Relaxed crystal structures

NiZn2Al (P4/mmm), relaxed in r2SCAN:
{"group": "P4/mmm", "cell": {"a": 3.65, "c": 3.844}, "sites": [["Ni", "1a", 0, 0, 0], ["Zn", "2e", 0, 0.5, 0.5], ["Al", "1c", 0.5, 0.5, 0]]}

NiZn2Al (P3m1), relaxed in r2SCAN:
{"group": "P3m1", "cell": {"a": 4.073, "c": 7.587}, "sites": [["Al", "1b", "1/3", "2/3", 0.111], ["Ni", "1c", "2/3", "1/3", 0.2376], ["Al", "1a", 0, 0, 0.3169], ["Ni", "1b", "1/3", "2/3", 0.4288], ["Zn", "1c", "2/3", "1/3", 0.5575], ["Zn", "1a", 0, 0, 0.674], ["Zn", "1b", "1/3", "2/3", 0.7702], ["Zn", "1c", "2/3", "1/3", 0.9213]]}

NiZn2Al (P4mm), relaxed in r2SCAN:
{"group": "P4mm", "cell": {"a": 2.795, "c": 26.869}, "sites": [["Al", "1a", 0, 0, 0], ["Ni", "1b", 0.5, 0.5, 0.0552], ["Al", "1a", 0, 0, 0.1108], ["Ni", "1b", 0.5, 0.5, 0.1655], ["Al", "1a", 0, 0, 0.221], ["Ni", "1b", 0.5, 0.5, 0.2762], ["Al", "1a", 0, 0, 0.3317], ["Ni", "1b", 0.5, 0.5, 0.3853], ["Zn", "1a", 0, 0, 0.4423], ["Zn", "1b", 0.5, 0.5, 0.5103], ["Zn", "1a", 0, 0, 0.5787], ["Zn", "1b", 0.5, 0.5, 0.6475], ["Zn", "1a", 0, 0, 0.7172], ["Zn", "1b", 0.5, 0.5, 0.7873], ["Zn", "1a", 0, 0, 0.8572], ["Zn", "1b", 0.5, 0.5, 0.927]]}

NiZn2Al (Pm), relaxed in r2SCAN:
{"group": "Pm", "cell": {"a": 2.848, "b": 2.752, "c": 27.207, "beta": 94.94}, "sites": [["Al", "1a", 0, 0, 0], ["Ni", "1b", 0.544, 0.5, 0.0549], ["Al", "1a", 0.0889, 0, 0.1098], ["Ni", "1b", 0.6332, 0.5, 0.1638], ["Al", "1a", 0.178, 0, 0.2186], ["Ni", "1b", 0.7225, 0.5, 0.2731], ["Al", "1a", 0.2675, 0, 0.3279], ["Ni", "1b", 0.8117, 0.5, 0.3808], ["Zn", "1a", 0.3564, 0, 0.4371], ["Zn", "1b", 0.8907, 0.5, 0.5043], ["Zn", "1a", 0.3991, 0, 0.572], ["Zn", "1b", 0.8676, 0.5, 0.6416], ["Zn", "1a", 0.3189, 0, 0.7124], ["Zn", "1b", 0.8274, 0.5, 0.7807], ["Zn", "1a", 0.3654, 0, 0.8476], ["Zn", "1b", 0.4474, 0.5, 0.9288]]}

NiZn2Al (Amm2), no spin, relaxed in r2SCAN:
{"group": "Amm2", "cell": {"a": 2.693, "b": 2.991, "c": 53.815}, "sites": [["Al", "2a", 0, 0, 0], ["Ni", "2b", 0.5, 0, 0.5269], ["Al", "2a", 0, 0, 0.0538], ["Ni", "2b", 0.5, 0, 0.5805], ["Al", "2a", 0, 0, 0.1073], ["Ni", "2b", 0.5, 0, 0.6339], ["Al", "2a", 0, 0, 0.161], ["Ni", "2b", 0.5, 0, 0.6869], ["Zn", "2a", 0, 0, 0.2142], ["Zn", "2b", 0.5, 0, 0.7467], ["Zn", "2a", 0, 0, 0.2789], ["Zn", "2b", 0.5, 0, 0.3195], ["Zn", "2a", 0, 0, 0.8515], ["Zn", "2b", 0.5, 0, 0.8921], ["Zn", "2a", 0, 0, 0.4241], ["Zn", "2b", 0.5, 0, 0.4649]]}

NiZn2Al (Pm), relaxed in r2SCAN:
{"group": "Pm", "cell": {"a": 2.838, "b": 2.768, "c": 134.65, "beta": 89.43}, "sites": [["Al", "1a", 0, 0, 0], ["Ni", "1b", 0.4936, 0.5, 0.011], ["Al", "1a", -0.0114, 0, 0.022], ["Ni", "1b", 0.4836, 0.5, 0.0329], ["Al", "1a", -0.0216, 0, 0.0439], ["Ni", "1b", 0.4732, 0.5, 0.0549], ["Al", "1a", -0.032, 0, 0.0658], ["Ni", "1b", 0.4629, 0.5, 0.0768], ["Al", "1a", -0.0423, 0, 0.0877], ["Ni", "1b", 0.4526, 0.5, 0.0986], ["Al", "1a", -0.0526, 0, 0.1096], ["Ni", "1b", 0.4423, 0.5, 0.1206], ["Al", "1a", -0.0628, 0, 0.1315], ["Ni", "1b", 0.432, 0.5, 0.1425], ["Al", "1a", -0.0731, 0, 0.1534], ["Ni", "1b", 0.4218, 0.5, 0.1644], ["Al", "1a", -0.0833, 0, 0.1753], ["Ni", "1b", 0.4116, 0.5, 0.1863], ["Al", "1a", -0.0936, 0, 0.1972], ["Ni", "1b", 0.4013, 0.5, 0.2082], ["Al", "1a", -0.1038, 0, 0.2191], ["Ni", "1b", 0.3911, 0.5, 0.2301], ["Al", "1a", -0.114, 0, 0.241], ["Ni", "1b", 0.3809, 0.5, 0.252], ["Al", "1a", -0.1243, 0, 0.2629], ["Ni", "1b", 0.3706, 0.5, 0.2739], ["Al", "1a", -0.1345, 0, 0.2848], ["Ni", "1b", 0.3604, 0.5, 0.2958], ["Al", "1a", -0.1447, 0, 0.3067], ["Ni", "1b", 0.3501, 0.5, 0.3177], ["Al", "1a", -0.155, 0, 0.3286], ["Ni", "1b", 0.3398, 0.5, 0.3396], ["Al", "1a", -0.1653, 0, 0.3506], ["Ni", "1b", 0.3295, 0.5, 0.3615], ["Al", "1a", -0.1757, 0, 0.3725], ["Ni", "1b", 0.3191, 0.5, 0.3834], ["Al", "1a", -0.1862, 0, 0.3944], ["Ni", "1b", 0.3085, 0.5, 0.4053], ["Al", "1a", -0.1966, 0, 0.4163], ["Ni", "1b", 0.2988, 0.5, 0.4269], ["Zn", "1a", -0.2075, 0, 0.4382], ["Zn", "1b", 0.2703, 0.5, 0.4517], ["Zn", "1a", 0.7258, 0, 0.4653], ["Zn", "1b", 0.1495, 0.5, 0.4791], ["Zn", "1a", 0.533, 0, 0.4934], ["Zn", "1b", -0.0641, 0.5, 0.5074], ["Zn", "1a", 0.3501, 0, 0.5214], ["Zn", "1b", 0.7581, 0.5, 0.5354], ["Zn", "1a", 0.16, 0, 0.5495], ["Zn", "1b", 0.5661, 0.5, 0.5635], ["Zn", "1a", -0.0246, 0, 0.5775], ["Zn", "1b", 0.381, 0.5, 0.5915], ["Zn", "1a", 0.7854, 0, 0.6056], ["Zn", "1b", 0.1926, 0.5, 0.6196], ["Zn", "1a", 0.5999, 0, 0.6336], ["Zn", "1b", 0.0064, 0.5, 0.6476], ["Zn", "1a", 0.4122, 0, 0.6617], ["Zn", "1b", 0.8192, 0.5, 0.6757], ["Zn", "1a", 0.2267, 0, 0.6897], ["Zn", "1b", 0.6339, 0.5, 0.7037], ["Zn", "1a", 0.0402, 0, 0.7178], ["Zn", "1b", 0.4479, 0.5, 0.7318], ["Zn", "1a", 0.8543, 0, 0.7458], ["Zn", "1b", 0.2593, 0.5, 0.7598], ["Zn", "1a", 0.6669, 0, 0.7738], ["Zn", "1b", 0.0746, 0.5, 0.7879], ["Zn", "1a", 0.4807, 0, 0.8019], ["Zn", "1b", 0.8873, 0.5, 0.8159], ["Zn", "1a", 0.2943, 0, 0.8299], ["Zn", "1b", 0.7015, 0.5, 0.844], ["Zn", "1a", 0.1089, 0, 0.858], ["Zn", "1b", 0.5125, 0.5, 0.872], ["Zn", "1a", 0.9198, 0, 0.886], ["Zn", "1b", 0.3327, 0.5, 0.9], ["Zn", "1a", 0.7382, 0, 0.914], ["Zn", "1b", 0.1338, 0.5, 0.9282], ["Zn", "1a", 0.5572, 0, 0.9422], ["Zn", "1b", 0.0117, 0.5, 0.9559], ["Zn", "1a", 0.4903, 0, 0.9694], ["Zn", "1b", 0.5142, 0.5, 0.9857]]}

NiZn2Al (P2/m), relaxed in r2SCAN:
{"group": "P2/m", "cell": {"a": 4.295, "b": 2.721, "c": 89.541, "beta": 89.62}, "sites": [["Ni", "2m", 0.2397, 0, 0.0115], ["Al", "2n", 0.7423, 0.5, 0.0115], ["Ni", "2m", 0.7462, 0, 0.0344], ["Al", "2n", 0.2463, 0.5, 0.0344], ["Ni", "2m", 0.2538, 0, 0.0573], ["Al", "2n", 0.751, 0.5, 0.0573], ["Ni", "2m", 0.7317, 0, 0.0803], ["Al", "2n", 0.2344, 0.5, 0.0802], ["Ni", "2m", 0.2377, 0, 0.1031], ["Al", "2n", 0.7379, 0.5, 0.1032], ["Ni", "2m", 0.7453, 0, 0.1261], ["Al", "2n", 0.2428, 0.5, 0.126], ["Ni", "2m", 0.2261, 0, 0.1489], ["Al", "2n", 0.728, 0.5, 0.149], ["Ni", "2m", 0.7273, 0, 0.172], ["Al", "2n", 0.2278, 0.5, 0.1718], ["Ni", "2m", 0.236, 0, 0.1945], ["Al", "2n", 0.7343, 0.5, 0.1951], ["Ni", "2m", 0.7209, 0, 0.2181], ["Al", "2n", 0.2281, 0.5, 0.217], ["Zn", "2m", 0.3691, 0, 0.2426], ["Zn", "2n", 0.8658, 0.5, 0.2414], ["Zn", "2m", 0.705, 0, 0.268], ["Zn", "2n", 0.2027, 0.5, 0.268], ["Zn", "2m", 0.3596, 0, 0.2947], ["Zn", "2n", 0.8598, 0.5, 0.2951], ["Zn", "2m", 0.6957, 0, 0.3222], ["Zn", "2n", 0.1959, 0.5, 0.3228], ["Zn", "2m", 0.3514, 0, 0.3499], ["Zn", "2n", 0.8509, 0.5, 0.35], ["Zn", "2m", 0.6884, 0, 0.3771], ["Zn", "2n", 0.1886, 0.5, 0.3772], ["Zn", "2m", 0.3431, 0, 0.4044], ["Zn", "2n", 0.8428, 0.5, 0.4043], ["Zn", "2m", 0.6806, 0, 0.4317], ["Zn", "2n", 0.1806, 0.5, 0.4316], ["Zn", "2m", 0.3351, 0, 0.4591], ["Zn", "2n", 0.8352, 0.5, 0.459], ["Zn", "2m", 0.6727, 0, 0.4864], ["Zn", "2n", 0.1726, 0.5, 0.4864]]}

NiZn2Al (Pm), relaxed in r2SCAN:
{"group": "Pm", "cell": {"a": 6.391, "b": 2.804, "c": 58.35, "beta": 89.66}, "sites": [["Al", "1a", 0, 0, 0], ["Ni", "1b", 0.6933, 0.5, 0.0106], ["Al", "1a", 0.3929, 0, 0.0219], ["Ni", "1b", 0.0873, 0.5, 0.033], ["Al", "1a", 0.7839, 0, 0.0438], ["Ni", "1b", 0.4833, 0.5, 0.0551], ["Al", "1a", 0.1829, 0, 0.0664], ["Ni", "1b", 0.8813, 0.5, 0.0769], ["Al", "1a", 0.5792, 0, 0.0885], ["Ni", "1b", 0.2772, 0.5, 0.0997], ["Al", "1a", -0.0253, 0, 0.1106], ["Ni", "1b", 0.6737, 0.5, 0.1218], ["Al", "1a", 0.372, 0, 0.133], ["Ni", "1b", 0.0697, 0.5, 0.1439], ["Al", "1a", 0.7683, 0, 0.1552], ["Ni", "1b", 0.4664, 0.5, 0.1663], ["Al", "1a", 0.1647, 0, 0.1773], ["Ni", "1b", 0.8637, 0.5, 0.1885], ["Al", "1a", 0.5619, 0, 0.1996], ["Ni", "1b", 0.2601, 0.5, 0.2107], ["Al", "1a", -0.0416, 0, 0.2219], ["Ni", "1b", 0.6562, 0.5, 0.233], ["Al", "1a", 0.3545, 0, 0.2441], ["Ni", "1b", 0.0533, 0.5, 0.2553], ["Al", "1a", 0.7516, 0, 0.2663], ["Ni", "1b", 0.4503, 0.5, 0.2774], ["Al", "1a", 0.149, 0, 0.2886], ["Ni", "1b", 0.847, 0.5, 0.2995], ["Al", "1a", 0.5451, 0, 0.3108], ["Ni", "1b", 0.2438, 0.5, 0.3221], ["Al", "1a", -0.0598, 0, 0.3329], ["Ni", "1b", 0.6378, 0.5, 0.3443], ["Al", "1a", 0.3373, 0, 0.3555], ["Ni", "1b", 0.0326, 0.5, 0.3662], ["Al", "1a", 0.7348, 0, 0.3777], ["Ni", "1b", 0.4368, 0.5, 0.389], ["Al", "1a", 0.1301, 0, 0.3991], ["Ni", "1b", 0.8296, 0.5, 0.4109], ["Al", "1a", 0.5314, 0, 0.4225], ["Ni", "1b", 0.2265, 0.5, 0.4308], ["Zn", "1a", -0.0767, 0, 0.4458], ["Zn", "1a", 0.3364, 0, 0.463], ["Zn", "1b", 0.6624, 0.5, 0.4752], ["Zn", "1b", 0.0542, 0.5, 0.486], ["Zn", "1a", 0.783, 0, 0.5136], ["Zn", "1a", 0.3707, 0, 0.5062], ["Zn", "1b", 0.502, 0.5, 0.5416], ["Zn", "1b", 1.0936, 0.5, 0.533], ["Zn", "1a", 0.2235, 0, 0.5694], ["Zn", "1a", 0.8173, 0, 0.5596], ["Zn", "1b", 0.9438, 0.5, 0.5962], ["Zn", "1b", 0.5385, 0.5, 0.587], ["Zn", "1a", 0.6647, 0, 0.6233], ["Zn", "1a", 0.2592, 0, 0.6144], ["Zn", "1b", 0.385, 0.5, 0.6506], ["Zn", "1b", 0.979, 0.5, 0.6414], ["Zn", "1a", 0.1055, 0, 0.6777], ["Zn", "1a", 0.7008, 0, 0.6685], ["Zn", "1b", -0.1711, 0.5, 0.7048], ["Zn", "1b", 0.4203, 0.5, 0.6956], ["Zn", "1a", 1.1447, 0, 0.7232], ["Zn", "1a", 0.5497, 0, 0.7318], ["Zn", "1b", 0.8633, 0.5, 0.7499], ["Zn", "1b", 0.2758, 0.5, 0.7595], ["Zn", "1a", 0.5886, 0, 0.7781], ["Zn", "1a", 0.9885, 0, 0.7866], ["Zn", "1b", 0.2949, 0.5, 0.8043], ["Zn", "1b", 0.7395, 0.5, 0.8148], ["Zn", "1a", 1.036, 0, 0.8383], ["Zn", "1a", 0.4442, 0, 0.8377], ["Zn", "1b", 0.7289, 0.5, 0.8608], ["Zn", "1b", 0.2875, 0.5, 0.8715], ["Zn", "1a", 0.5712, 0, 0.8977], ["Zn", "1a", 0.9749, 0, 0.8888], ["Zn", "1b", 0.2526, 0.5, 0.9167], ["Zn", "1b", 0.8438, 0.5, 0.9252], ["Zn", "1a", 0.1184, 0, 0.9542], ["Zn", "1a", 0.52, 0, 0.9436], ["Zn", "1b", 0.7845, 0.5, 0.9691], ["Zn", "1b", 0.3856, 0.5, 0.9818]]}

NiZn2Al (Pmma), relaxed in r2SCAN:
{"group": "Pmma", "cell": {"a": 4.13, "b": 2.803, "c": 89.665}, "sites": [["Ni", "2e", 0.25, 0, 0.0113], ["Ni", "2e", 0.25, 0, 0.0568], ["Ni", "2e", 0.25, 0, 0.1022], ["Ni", "2e", 0.25, 0, 0.1476], ["Ni", "2e", 0.25, 0, 0.1936], ["Ni", "2e", 0.25, 0, 0.7853], ["Ni", "2e", 0.25, 0, 0.8298], ["Ni", "2e", 0.25, 0, 0.8751], ["Ni", "2e", 0.25, 0, 0.9205], ["Ni", "2e", 0.25, 0, 0.9659], ["Zn", "2e", 0.25, 0, 0.2461], ["Zn", "2e", 0.25, 0, 0.3012], ["Zn", "2e", 0.25, 0, 0.3553], ["Zn", "2e", 0.25, 0, 0.4095], ["Zn", "2e", 0.25, 0, 0.4638], ["Zn", "2e", 0.25, 0, 0.5181], ["Zn", "2e", 0.25, 0, 0.5724], ["Zn", "2e", 0.25, 0, 0.6267], ["Zn", "2e", 0.25, 0, 0.6808], ["Zn", "2e", 0.25, 0, 0.7354], ["Zn", "2f", 0.25, 0.5, 0.2737], ["Zn", "2f", 0.25, 0.5, 0.3282], ["Zn", "2f", 0.25, 0.5, 0.3824], ["Zn", "2f", 0.25, 0.5, 0.4366], ["Zn", "2f", 0.25, 0.5, 0.491], ["Zn", "2f", 0.25, 0.5, 0.5452], ["Zn", "2f", 0.25, 0.5, 0.5996], ["Zn", "2f", 0.25, 0.5, 0.6537], ["Zn", "2f", 0.25, 0.5, 0.7081], ["Zn", "2f", 0.25, 0.5, 0.7623], ["Al", "2f", 0.25, 0.5, 0.0341], ["Al", "2f", 0.25, 0.5, 0.0795], ["Al", "2f", 0.25, 0.5, 0.1249], ["Al", "2f", 0.25, 0.5, 0.1705], ["Al", "2f", 0.25, 0.5, 0.2164], ["Al", "2f", 0.25, 0.5, 0.8073], ["Al", "2f", 0.25, 0.5, 0.8524], ["Al", "2f", 0.25, 0.5, 0.8978], ["Al", "2f", 0.25, 0.5, 0.9432], ["Al", "2f", 0.25, 0.5, 0.9886]]}

NiZn2Al (P63/mmc), relaxed in r2SCAN:
{"group": "P6_3/mmc", "cell": {"a": 4.076, "c": 7.554}, "sites": [["Ni", "2c", "1/3", "2/3", 0.25], ["Zn", "4f", "1/3", "2/3", 0.5769], ["Al", "2b", 0, 0, 0.25]]}

NiZn2Al (Cmcm), relaxed in r2SCAN:
{"group": "Cmcm", "cell": {"a": 2.775, "b": 182.949, "c": 4.131}, "sites": [["Ni", "4c", 0, 0.0056, 0.25], ["Ni", "4c", 0, 0.9832, 0.25], ["Ni", "4c", 0, 0.0279, 0.25], ["Ni", "4c", 0, 0.9607, 0.25], ["Ni", "4c", 0, 0.0503, 0.25], ["Ni", "4c", 0, 0.0722, 0.25], ["Ni", "4c", 0, 0.9169, 0.25], ["Ni", "4c", 0, 0.0949, 0.25], ["Ni", "4c", 0, 0.8948, 0.25], ["Ni", "4c", 0, 0.8178, 0.25], ["Al", "4c", 0, 0.4944, 0.25], ["Al", "4c", 0, 0.5167, 0.25], ["Al", "4c", 0, 0.472, 0.25], ["Al", "4c", 0, 0.539, 0.25], ["Al", "4c", 0, 0.4496, 0.25], ["Al", "4c", 0, 0.5613, 0.25], ["Al", "4c", 0, 0.428, 0.25], ["Al", "4c", 0, 0.5835, 0.25], ["Al", "4c", 0, 0.4057, 0.25], ["Al", "4c", 0, 0.6061, 0.25], ["Zn", "4c", 0, 0.3835, 0.25], ["Zn", "4c", 0, 0.8702, 0.25], ["Zn", "4c", 0, 0.3567, 0.25], ["Zn", "4c", 0, 0.8431, 0.25], ["Zn", "4c", 0, 0.3295, 0.25], ["Zn", "4c", 0, 0.3059, 0.25], ["Zn", "4c", 0, 0.7923, 0.25], ["Zn", "4c", 0, 0.2789, 0.25], ["Zn", "4c", 0, 0.7655, 0.25], ["Zn", "4c", 0, 0.2522, 0.25], ["Zn", "4c", 0, 0.1208, 0.25], ["Zn", "4c", 0, 0.6344, 0.25], ["Zn", "4c", 0, 0.148, 0.25], ["Zn", "4c", 0, 0.6611, 0.25], ["Zn", "4c", 0, 0.174, 0.25], ["Zn", "4c", 0, 0.6858, 0.25], ["Zn", "4c", 0, 0.199, 0.25], ["Zn", "4c", 0, 0.7123, 0.25], ["Zn", "4c", 0, 0.2257, 0.25], ["Zn", "4c", 0, 0.739, 0.25]]}

NiZn2Al (P21/m), relaxed in r2SCAN:
{"group": "P2_1/m", "cell": {"a": 4.989, "b": 4.027, "c": 21.689, "beta": 90.65}, "sites": [["Ni", "2e", 0.0197, 0.25, 0.0784], ["Ni", "2e", 0.321, 0.25, 0.9686], ["Ni", "2e", 0.6665, 0.25, 0.8692], ["Ni", "2e", 0.9341, 0.25, 0.7611], ["Zn", "2e", 0.0095, 0.25, 0.6525], ["Zn", "2e", 0.1299, 0.25, 0.5371], ["Zn", "2e", 0.1376, 0.25, 0.4136], ["Zn", "2e", 0.3221, 0.25, 0.3023], ["Zn", "2e", 0.447, 0.25, 0.7628], ["Zn", "2e", 0.6227, 0.25, 0.5313], ["Zn", "2e", 0.6314, 0.25, 0.3964], ["Zn", "2e", 0.8194, 0.25, 0.2793], ["Al", "2e", 0.16, 0.25, 0.8623], ["Al", "2e", 0.187, 0.25, 0.1852], ["Al", "2e", 0.515, 0.25, 0.0814], ["Al", "2e", 0.8246, 0.25, 0.9745]]}
